Relaxed point defects in ZrHfO4 (P-4m2)

Each is one defect in a periodic cell, named by the atoms that it adds and removes. Nearby atoms may have rearranged, and its site needn't be the most stable one. Unless it was free, the lattice is the bulk crystal's, which may come from another functional.

One O vacancy (Hf10O39Zr10, charge +1, atomic moments summing to 0.5 μB), loosely relaxed in r2SCAN:
59
Lattice="3.5889 7.1778 -5.2154 3.5889 7.1778 5.2154 7.1778 -3.5889 -5.2154" pbc="T T T"
O 10.768 5.393 -8.74
Hf 8.906 5.368 -7.9
Hf 9.006 1.784 -7.793
O 9.175 3.664 -6.807
O 9.171 7.083 -6.8
O 12.374 7.109 -6.802
O 7.304 1.835 -6.253
O 7.21 5.368 -6.312
Zr 7.201 0.016 -5.208
Zr 7.166 3.607 -5.189
Zr 7.181 7.122 -5.205
Zr 10.788 7.225 -5.185
Zr 14.335 10.752 -5.207
O 5.374 -0.004 -4.177
O 5.385 3.589 -4.173
O 8.94 3.611 -4.155
O 5.398 7.216 -4.18
O 8.967 7.151 -4.167
O 12.526 10.803 -4.18
O 7.235 8.97 -3.681
O 3.607 1.785 -3.639
O 7.183 1.762 -3.628
O 3.6 5.436 -3.628
O 7.155 5.409 -3.638
O 10.775 5.394 -3.641
O 10.787 8.927 -3.621
Hf 5.458 8.994 -2.691
Hf 5.41 1.749 -2.583
Hf 8.944 1.807 -2.569
Hf 5.36 5.434 -2.575
Hf 8.976 5.424 -2.629
Hf 8.999 8.984 -2.629
O 1.839 3.546 -1.593
O 5.389 3.593 -1.617
O 8.942 3.634 -1.594
O 9.021 7.218 -1.584
O 5.197 7.281 -1.582
O 8.979 10.769 -1.594
O 3.682 1.711 -1.082
O 7.102 5.471 -1.079
O 7.155 8.993 -1.099
O 7.174 1.842 -1.034
O 3.599 5.342 -1.034
O 10.77 5.385 -1.013
O 7.071 12.525 -1.04
Zr 3.613 3.522 -0.052
Zr 7.16 3.659 -0.049
Zr 3.573 7.136 0.028
Zr 7.175 7.238 0.011
Zr 7.193 10.751 0.025
O 1.835 3.556 1.035
O 5.385 3.606 1.033
O 5.393 7.206 1.048
O 5.422 10.786 1.061
O 7.134 5.401 1.538
O 3.564 5.449 1.596
Hf 5.36 5.376 2.581
Hf 5.385 8.934 2.591
O 5.35 7.145 3.632

One O vacancy (Hf10O39Zr10, charge -2), loosely relaxed in r2SCAN:
59
Lattice="3.5889 7.1778 -5.2154 3.5889 7.1778 5.2154 7.1778 -3.5889 -5.2154" pbc="T T T"
O 10.769 5.381 -8.712
Hf 9 1.743 -7.824
Hf 8.951 5.371 -7.794
O 9.026 3.573 -6.837
O 12.508 7.189 -6.836
O 7.135 5.404 -6.258
O 7.226 1.802 -6.21
Zr 10.748 3.889 -5.408
Zr 10.784 6.877 -5.407
Zr 7.146 0.009 -5.2
Zr 7.223 3.617 -5.205
Zr 3.627 7.172 -5.201
Zr 7.261 7.197 -5.179
O 5.343 -0.011 -4.182
O 5.389 3.591 -4.194
O 5.431 7.184 -4.184
O 12.552 7.258 -4.154
O 12.6 10.839 -4.207
O 8.987 3.494 -4.149
O 9.022 7.255 -4.142
O 10.771 5.382 -3.651
O 3.571 1.8 -3.619
O 7.158 1.755 -3.616
O 3.616 5.416 -3.618
O 7.208 5.379 -3.623
O 7.214 8.979 -3.609
O 10.805 9.182 -3.536
Hf 5.399 1.805 -2.589
Hf 8.952 1.844 -2.604
Hf 5.376 5.374 -2.589
Hf 8.989 5.411 -2.617
Hf 5.408 8.984 -2.577
Hf 9.009 8.98 -2.625
O 5.451 0.012 -1.61
O 1.789 3.556 -1.599
O 5.384 3.588 -1.617
O 8.981 3.625 -1.598
O 5.317 7.167 -1.614
O 9.038 7.182 -1.6
O 8.968 10.768 -1.603
O 3.605 1.772 -1.042
O 7.181 1.797 -1.041
O 3.586 5.383 -1.043
O 7.156 5.404 -1.044
O 10.77 5.385 -1.012
O 7.21 8.95 -1.035
O 7.126 12.556 -0.995
Zr 7.202 3.532 0.015
Zr 3.57 3.648 0.013
Zr 7.103 7.152 0.039
Zr 7.146 10.743 0.012
O 1.761 3.515 1.007
O 5.385 3.589 0.996
O 5.34 7.116 1.067
O 7.147 5.38 1.604
O 3.557 5.175 1.677
Hf 5.354 5.376 2.588
Hf 5.379 8.947 2.601
O 5.316 7.173 3.612

One O vacancy (Hf10O39Zr10, charge -4), loosely relaxed in r2SCAN:
59
Lattice="3.5889 7.1778 -5.2154 3.5889 7.1778 5.2154 7.1778 -3.5889 -5.2154" pbc="T T T"
O 10.777 5.381 -8.81
Hf 8.981 5.396 -7.863
Hf 9.009 1.737 -7.748
O 8.973 3.638 -6.841
O 7.003 5.46 -6.349
O 7.345 1.818 -6.137
Zr 10.714 3.916 -5.42
Zr 10.821 6.852 -5.417
Zr 7.096 0.019 -5.197
Zr 7.305 3.726 -5.245
Zr 7.437 7.142 -5.187
Zr 3.678 7.151 -5.186
O 5.285 -0.024 -4.23
O 5.381 3.603 -4.162
O 5.492 7.186 -4.219
O 12.62 10.957 -4.244
O 9.013 3.381 -4.106
O 9.147 7.425 -4.149
O 12.527 7.378 -4.092
O 10.764 5.383 -3.652
O 7.255 5.413 -3.645
O 7.218 8.993 -3.638
O 7.135 1.648 -3.539
O 3.624 5.549 -3.524
O 10.854 9.351 -3.447
Hf 5.348 1.832 -2.616
Hf 5.428 5.353 -2.63
Hf 9.03 5.406 -2.582
Hf 5.382 8.954 -2.632
Hf 9.004 9.009 -2.645
Hf 8.934 1.836 -2.549
O 9.194 7.195 -1.667
O 5.452 0.026 -1.637
O 1.81 3.518 -1.582
O 5.393 3.594 -1.608
O 8.944 3.641 -1.595
O 5.312 7.147 -1.627
O 5.396 10.716 -1.615
O 8.975 10.763 -1.579
O 3.625 1.746 -1.075
O 7.157 5.442 -1.079
O 7.36 8.884 -1.132
O 7.252 1.787 -0.976
O 3.504 5.381 -0.967
O 10.758 5.376 -1.037
O 7.027 12.536 -0.916
Zr 7.231 3.568 0.039
Zr 6.924 7.209 0.039
Zr 7.052 10.621 -0.034
Zr 3.537 3.606 0.05
O 1.732 3.434 0.992
O 5.385 3.588 0.984
O 5.208 6.944 1.084
O 7.132 5.375 1.577
O 7.116 8.943 1.574
O 3.515 5.015 1.772
Hf 5.353 5.349 2.585
Hf 5.328 8.943 2.617
O 5.183 7.167 3.565

One O vacancy (Hf10O39Zr10, charge -3, atomic moments summing to 0.7 μB), relaxed in r2SCAN:
59
Lattice="3.5889 7.1778 -5.2154 3.5889 7.1778 5.2154 7.1778 -3.5889 -5.2154" pbc="T T T"
O 10.734 5.348 -8.83
Hf 9.122 1.802 -7.916
Hf 9.026 5.395 -7.749
O 12.518 7.124 -6.864
O 8.897 0.082 -6.826
O 8.901 3.568 -6.793
O 6.943 5.49 -6.306
O 6.968 1.855 -6.078
Zr 10.73 3.86 -5.417
Zr 10.814 6.87 -5.401
Zr 7.139 0.049 -5.177
Zr 7.326 3.768 -5.229
Zr 7.429 7.171 -5.108
O 5.474 7.251 -4.301
O 5.493 3.532 -4.166
O 12.591 7.282 -4.17
O 12.688 10.697 -4.163
O 5.329 -0.001 -4.128
O 9 3.451 -4.039
O 9.172 7.323 -4.022
O 10.877 5.346 -3.698
O 3.74 5.356 -3.657
O 3.565 1.796 -3.619
O 7.244 5.442 -3.607
O 7.289 8.948 -3.595
O 7.232 1.575 -3.511
O 10.821 9.263 -3.409
Hf 9.117 5.405 -2.706
Hf 5.412 8.976 -2.696
Hf 5.424 1.78 -2.647
Hf 8.986 1.883 -2.477
Hf 5.439 5.323 -2.534
Hf 9.035 8.968 -2.503
O 5.332 7.185 -1.698
O 5.248 3.513 -1.622
O 8.808 10.825 -1.613
O 5.414 0.037 -1.547
O 8.933 3.718 -1.538
O 8.927 7.104 -1.542
O 3.563 5.396 -1.084
O 10.777 5.448 -1.085
O 3.45 1.726 -1.032
O 7.213 1.81 -0.976
O 6.975 5.332 -0.993
O 7.198 8.935 -1.011
O 6.957 12.574 -0.951
Zr 0.105 0.049 -0.051
Zr 3.593 3.629 0.012
Zr 7.125 7.123 -0.004
Zr 7.233 10.755 0.001
Zr 7.27 3.53 0.103
O 1.777 3.312 0.914
O 5.357 6.943 0.933
O 5.403 3.642 0.981
O 7.241 5.306 1.615
O 3.493 5.084 1.687
Hf 5.378 5.379 2.487
Hf 5.42 9.039 2.68
O 5.075 7.173 3.434

One O vacancy (Hf10O39Zr10, charge -1, atomic moments summing to 0.7 μB), relaxed in r2SCAN:
59
Lattice="3.5889 7.1778 -5.2154 3.5889 7.1778 5.2154 7.1778 -3.5889 -5.2154" pbc="T T T"
O 10.77 5.382 -8.733
Hf 9 1.762 -7.814
Hf 8.938 5.372 -7.836
O 9.054 3.601 -6.832
O 9.056 7.159 -6.819
O 12.482 7.166 -6.832
O 7.233 1.807 -6.224
O 7.188 5.392 -6.246
Zr 10.751 3.796 -5.341
Zr 10.787 6.969 -5.341
Zr 7.16 0.008 -5.208
Zr 7.196 3.606 -5.197
Zr 3.612 7.171 -5.208
Zr 7.232 7.188 -5.184
O 5.358 -0.023 -4.184
O 8.971 3.54 -4.162
O 5.387 3.59 -4.172
O 5.414 7.196 -4.185
O 9.007 7.209 -4.157
O 12.567 7.221 -4.161
O 12.585 10.843 -4.207
O 10.769 5.382 -3.671
O 3.589 1.789 -3.609
O 7.164 1.758 -3.622
O 3.608 5.416 -3.622
O 7.188 5.389 -3.61
O 7.222 8.969 -3.616
O 10.805 9.131 -3.56
Hf 5.401 1.792 -2.577
Hf 8.952 1.828 -2.598
Hf 5.374 5.385 -2.578
Hf 8.978 5.412 -2.611
Hf 5.424 8.984 -2.619
Hf 9.015 8.987 -2.628
O 1.8 3.562 -1.605
O 5.384 3.589 -1.602
O 8.968 3.618 -1.604
O 5.303 7.196 -1.606
O 9.016 7.194 -1.598
O 8.972 10.768 -1.587
O 3.614 1.767 -1.042
O 7.177 1.8 -1.042
O 3.59 5.377 -1.042
O 7.15 5.409 -1.041
O 10.767 5.384 -1.031
O 7.167 8.964 -1.03
O 7.118 12.549 -1.008
Zr 7.19 3.547 0.007
Zr 3.581 3.63 0.007
Zr 7.131 7.168 0.031
Zr 7.167 10.751 0.019
O 1.775 3.514 1.008
O 5.385 3.588 1.019
O 5.356 7.152 1.057
O 7.138 5.387 1.6
O 3.558 5.227 1.654
Hf 5.347 5.37 2.588
Hf 5.386 8.945 2.602
O 5.339 7.162 3.616

One O vacancy (Hf24O95Zr24, charge +2), relaxed in r2SCAN:
143
Lattice="0 -7.1778 -10.4308 7.1778 10.7667 0 7.1778 -10.7667 0" pbc="T T T"
Zr 7.177 -10.7 -10.406
Zr 3.535 -7.163 -10.404
Zr 10.826 -7.165 -10.404
Zr 3.528 -3.609 -10.411
Zr 10.828 -3.611 -10.412
O 5.548 -14.684 -9.36
O 8.814 -14.672 -9.358
O 5.347 -10.695 -9.384
O 9.006 -10.693 -9.387
O 5.384 -7.221 -9.41
O 8.976 -7.222 -9.409
O 1.631 -6.858 -9.359
O 12.724 -6.869 -9.356
O 8.975 -3.551 -9.432
O 5.384 -3.549 -9.432
O 5.354 -0.085 -9.41
O 9.006 -0.079 -9.406
O 7.178 -12.544 -8.892
O 7.179 -5.384 -8.887
O 7.181 -1.803 -8.864
O 7.179 1.771 -8.904
O 7.179 -8.972 -8.816
O 10.868 -8.857 -8.84
O 3.489 -8.846 -8.84
O 3.684 -5.386 -8.846
O 10.675 -5.386 -8.846
O 3.491 -1.917 -8.847
O 10.869 -1.923 -8.849
Hf 5.345 -8.937 -7.853
Hf 9.014 -8.94 -7.853
Hf 5.351 -1.83 -7.873
Hf 9.008 -1.832 -7.873
Hf 5.421 -12.504 -7.777
Hf 8.935 -12.506 -7.779
Hf 5.439 -5.391 -7.825
Hf 8.92 -5.391 -7.825
Hf 5.428 1.747 -7.786
Hf 8.93 1.742 -7.786
Hf 1.98 -5.386 -7.738
Hf 12.378 -5.386 -7.739
O 5.4 -10.737 -6.803
O 8.957 -10.738 -6.804
O 1.809 -7.225 -6.797
O 5.343 -7.161 -6.807
O 9.012 -7.162 -6.807
O 12.55 -7.226 -6.795
O 5.345 -3.609 -6.827
O 9.014 -3.61 -6.827
O 1.815 -3.543 -6.797
O 12.543 -3.544 -6.799
O 5.408 -0.03 -6.827
O 8.951 -0.032 -6.825
O 7.18 5.385 -6.564
O 7.179 -12.536 -6.28
O 3.593 -8.999 -6.261
O 10.763 -8.998 -6.261
O 3.506 -5.386 -6.268
O 7.179 -5.39 -6.292
O 10.851 -5.388 -6.269
O 3.597 -1.767 -6.27
O 7.181 -1.835 -6.284
O 10.764 -1.767 -6.27
O 7.18 1.771 -6.285
O 7.175 -8.939 -6.236
Zr 7.18 -14.359 -5.286
Zr 7.18 3.599 -5.291
Zr 7.179 -10.723 -5.195
Zr 3.593 -7.215 -5.205
Zr 7.18 -7.175 -5.188
Zr 10.764 -7.215 -5.205
Zr 3.583 -3.554 -5.219
Zr 7.177 -3.598 -5.219
Zr 10.775 -3.555 -5.22
Zr 7.178 -0.055 -5.232
Zr 3.579 0 -5.207
Zr 10.779 0 -5.205
O 5.378 -10.761 -4.162
O 8.98 -10.759 -4.163
O 5.385 -7.19 -4.168
O 8.973 -7.186 -4.168
O 1.778 -3.588 -4.204
O 5.388 -3.598 -4.191
O 8.968 -3.597 -4.192
O 12.581 -3.589 -4.206
O 5.38 -0.009 -4.184
O 8.976 -0.009 -4.183
O 5.402 3.593 -4.203
O 8.957 3.594 -4.203
O 7.18 5.375 -3.758
O 7.179 -12.567 -3.665
O 7.179 1.793 -3.664
O 7.179 -8.985 -3.577
O 3.589 -5.382 -3.644
O 7.179 -5.384 -3.646
O 10.77 -5.381 -3.643
O 3.587 -1.822 -3.636
O 7.177 -1.781 -3.634
O 10.77 -1.823 -3.636
O 3.592 1.815 -3.618
O 10.765 1.811 -3.618
Hf 5.394 5.346 -2.664
Hf 8.969 5.344 -2.66
Hf 5.376 -8.976 -2.573
Hf 8.981 -8.976 -2.573
Hf 5.379 -5.344 -2.632
Hf 8.98 -5.344 -2.632
Hf 1.783 -1.843 -2.638
Hf 5.375 -1.76 -2.612
Hf 8.979 -1.764 -2.617
Hf 12.573 -1.844 -2.635
Hf 5.405 1.795 -2.635
Hf 8.953 1.791 -2.633
O 5.429 -7.141 -1.589
O 8.925 -7.141 -1.59
O 1.829 -3.635 -1.624
O 5.35 -3.555 -1.605
O 9.003 -3.553 -1.605
O 12.528 -3.639 -1.626
O 1.751 -0.048 -1.588
O 5.337 0.024 -1.592
O 9.014 0.018 -1.592
O 12.608 -0.048 -1.588
O 5.345 3.572 -1.616
O 9.02 3.569 -1.616
O 7.179 -5.285 -1.084
O 7.173 -1.77 -1.058
O 7.18 1.792 -1.079
O 7.184 5.352 -1.127
O 7.178 8.866 -1.101
O 7.178 -8.977 -0.962
O 3.633 -5.408 -1.042
O 10.718 -5.408 -1.04
O 3.557 -1.778 -1.035
O 10.807 -1.779 -1.034
O 3.488 1.792 -1.031
O 10.868 1.788 -1.031
Zr 7.179 -7.084 -0.124
Zr 3.593 -3.596 -0.071
Zr 10.764 -3.597 -0.067
Zr 7.179 10.665 -0.127
Zr 7.181 0.006 -0.011
Zr 7.178 3.586 -0.034
Zr 7.18 7.094 -0.003

One O vacancy (Hf24O95Zr24), loosely relaxed in r2SCAN:
143
Lattice="0 -7.1778 -10.4308 7.1778 10.7667 0 7.1778 -10.7667 0" pbc="T T T"
Zr 7.179 -10.748 -10.428
Zr 3.587 -7.163 -10.425
Zr 10.772 -7.163 -10.425
Zr 3.585 -3.597 -10.425
Zr 10.773 -3.597 -10.425
O 5.411 -14.462 -9.398
O 8.948 -14.461 -9.399
O 5.376 -10.744 -9.395
O 8.982 -10.745 -9.396
O 5.387 -7.19 -9.4
O 8.972 -7.19 -9.4
O 1.769 -7.06 -9.402
O 12.588 -7.065 -9.401
O 5.389 -3.57 -9.408
O 8.97 -3.571 -9.407
O 5.379 -0.015 -9.405
O 8.98 -0.015 -9.404
O 7.181 1.805 -8.853
O 7.178 -12.563 -8.847
O 7.179 -8.971 -8.822
O 3.558 -8.933 -8.836
O 10.799 -8.935 -8.836
O 3.608 -5.379 -8.835
O 7.179 -5.38 -8.84
O 10.75 -5.38 -8.835
O 3.561 -1.825 -8.837
O 7.18 -1.79 -8.841
O 10.798 -1.826 -8.837
Hf 1.735 -5.379 -7.878
Hf 12.624 -5.382 -7.877
Hf 5.395 -12.548 -7.804
Hf 8.963 -12.549 -7.805
Hf 5.373 -8.963 -7.832
Hf 8.985 -8.964 -7.832
Hf 5.38 -5.382 -7.821
Hf 8.979 -5.382 -7.821
Hf 5.378 -1.799 -7.839
Hf 8.981 -1.8 -7.839
Hf 5.397 1.788 -7.808
Hf 8.962 1.785 -7.806
O 5.382 -10.76 -6.814
O 8.975 -10.76 -6.815
O 1.79 -7.177 -6.833
O 5.387 -7.179 -6.818
O 8.969 -7.179 -6.818
O 12.567 -7.178 -6.83
O 1.791 -3.583 -6.829
O 5.388 -3.583 -6.823
O 8.969 -3.583 -6.823
O 12.567 -3.585 -6.83
O 5.383 -0.003 -6.821
O 8.974 -0.003 -6.82
O 7.178 -12.549 -6.257
O 3.59 -8.971 -6.256
O 10.768 -8.971 -6.256
O 3.589 -1.791 -6.255
O 7.178 -1.793 -6.258
O 10.768 -1.791 -6.255
O 7.178 1.788 -6.259
O 7.179 5.386 -6.344
O 7.178 -8.968 -6.238
O 3.618 -5.381 -6.24
O 7.179 -5.381 -6.248
O 10.736 -5.381 -6.239
Zr 7.18 -14.358 -5.245
Zr 7.179 -10.755 -5.208
Zr 3.593 -7.169 -5.226
Zr 7.179 -7.172 -5.211
Zr 10.764 -7.168 -5.226
Zr 3.591 -3.594 -5.226
Zr 7.179 -3.586 -5.219
Zr 10.767 -3.594 -5.227
Zr 3.588 0.003 -5.219
Zr 7.178 -0.009 -5.217
Zr 10.77 0.002 -5.218
Zr 7.179 3.596 -5.247
O 5.384 -10.759 -4.183
O 8.974 -10.759 -4.183
O 5.383 -7.178 -4.181
O 8.974 -7.178 -4.181
O 1.791 -3.59 -4.199
O 5.385 -3.584 -4.184
O 8.973 -3.584 -4.184
O 12.567 -3.59 -4.199
O 5.384 -0.001 -4.187
O 8.973 -0.001 -4.187
O 5.388 3.592 -4.2
O 8.969 3.593 -4.201
O 7.179 5.383 -3.663
O 7.179 -12.559 -3.632
O 7.179 -8.971 -3.587
O 3.589 -5.38 -3.615
O 7.179 -5.38 -3.621
O 10.768 -5.38 -3.615
O 3.586 -1.791 -3.619
O 7.179 -1.788 -3.618
O 10.772 -1.791 -3.619
O 3.592 1.796 -3.623
O 7.179 1.796 -3.631
O 10.765 1.796 -3.623
Hf 5.371 -8.968 -2.605
Hf 8.987 -8.967 -2.606
Hf 5.385 -5.374 -2.609
Hf 8.972 -5.375 -2.609
Hf 1.791 -1.796 -2.614
Hf 5.378 -1.785 -2.612
Hf 8.979 -1.786 -2.612
Hf 12.567 -1.797 -2.614
Hf 5.387 1.797 -2.621
Hf 8.97 1.797 -2.621
Hf 5.388 5.379 -2.627
Hf 8.97 5.378 -2.627
O 5.392 -7.168 -1.601
O 8.965 -7.167 -1.602
O 1.806 -3.598 -1.614
O 5.371 -3.576 -1.602
O 8.985 -3.576 -1.602
O 12.552 -3.598 -1.615
O 1.787 -0.003 -1.605
O 5.378 0.009 -1.602
O 8.979 0.008 -1.602
O 12.571 -0.004 -1.605
O 5.38 3.588 -1.611
O 8.978 3.587 -1.612
O 7.18 5.38 -1.064
O 7.18 8.943 -1.053
O 7.178 -8.968 -0.983
O 3.598 -5.386 -1.031
O 10.76 -5.386 -1.031
O 7.178 -5.347 -1.045
O 3.581 -1.785 -1.031
O 7.179 -1.786 -1.037
O 10.777 -1.786 -1.032
O 3.578 1.798 -1.046
O 7.179 1.797 -1.045
O 10.781 1.798 -1.045
Zr 7.178 -10.772 -0.022
Zr 7.181 -7.164 -0.018
Zr 3.591 -3.586 -0.018
Zr 10.767 -3.586 -0.018
Zr 7.179 0.006 0
Zr 7.18 3.591 -0.009
Zr 7.179 7.163 -0.011
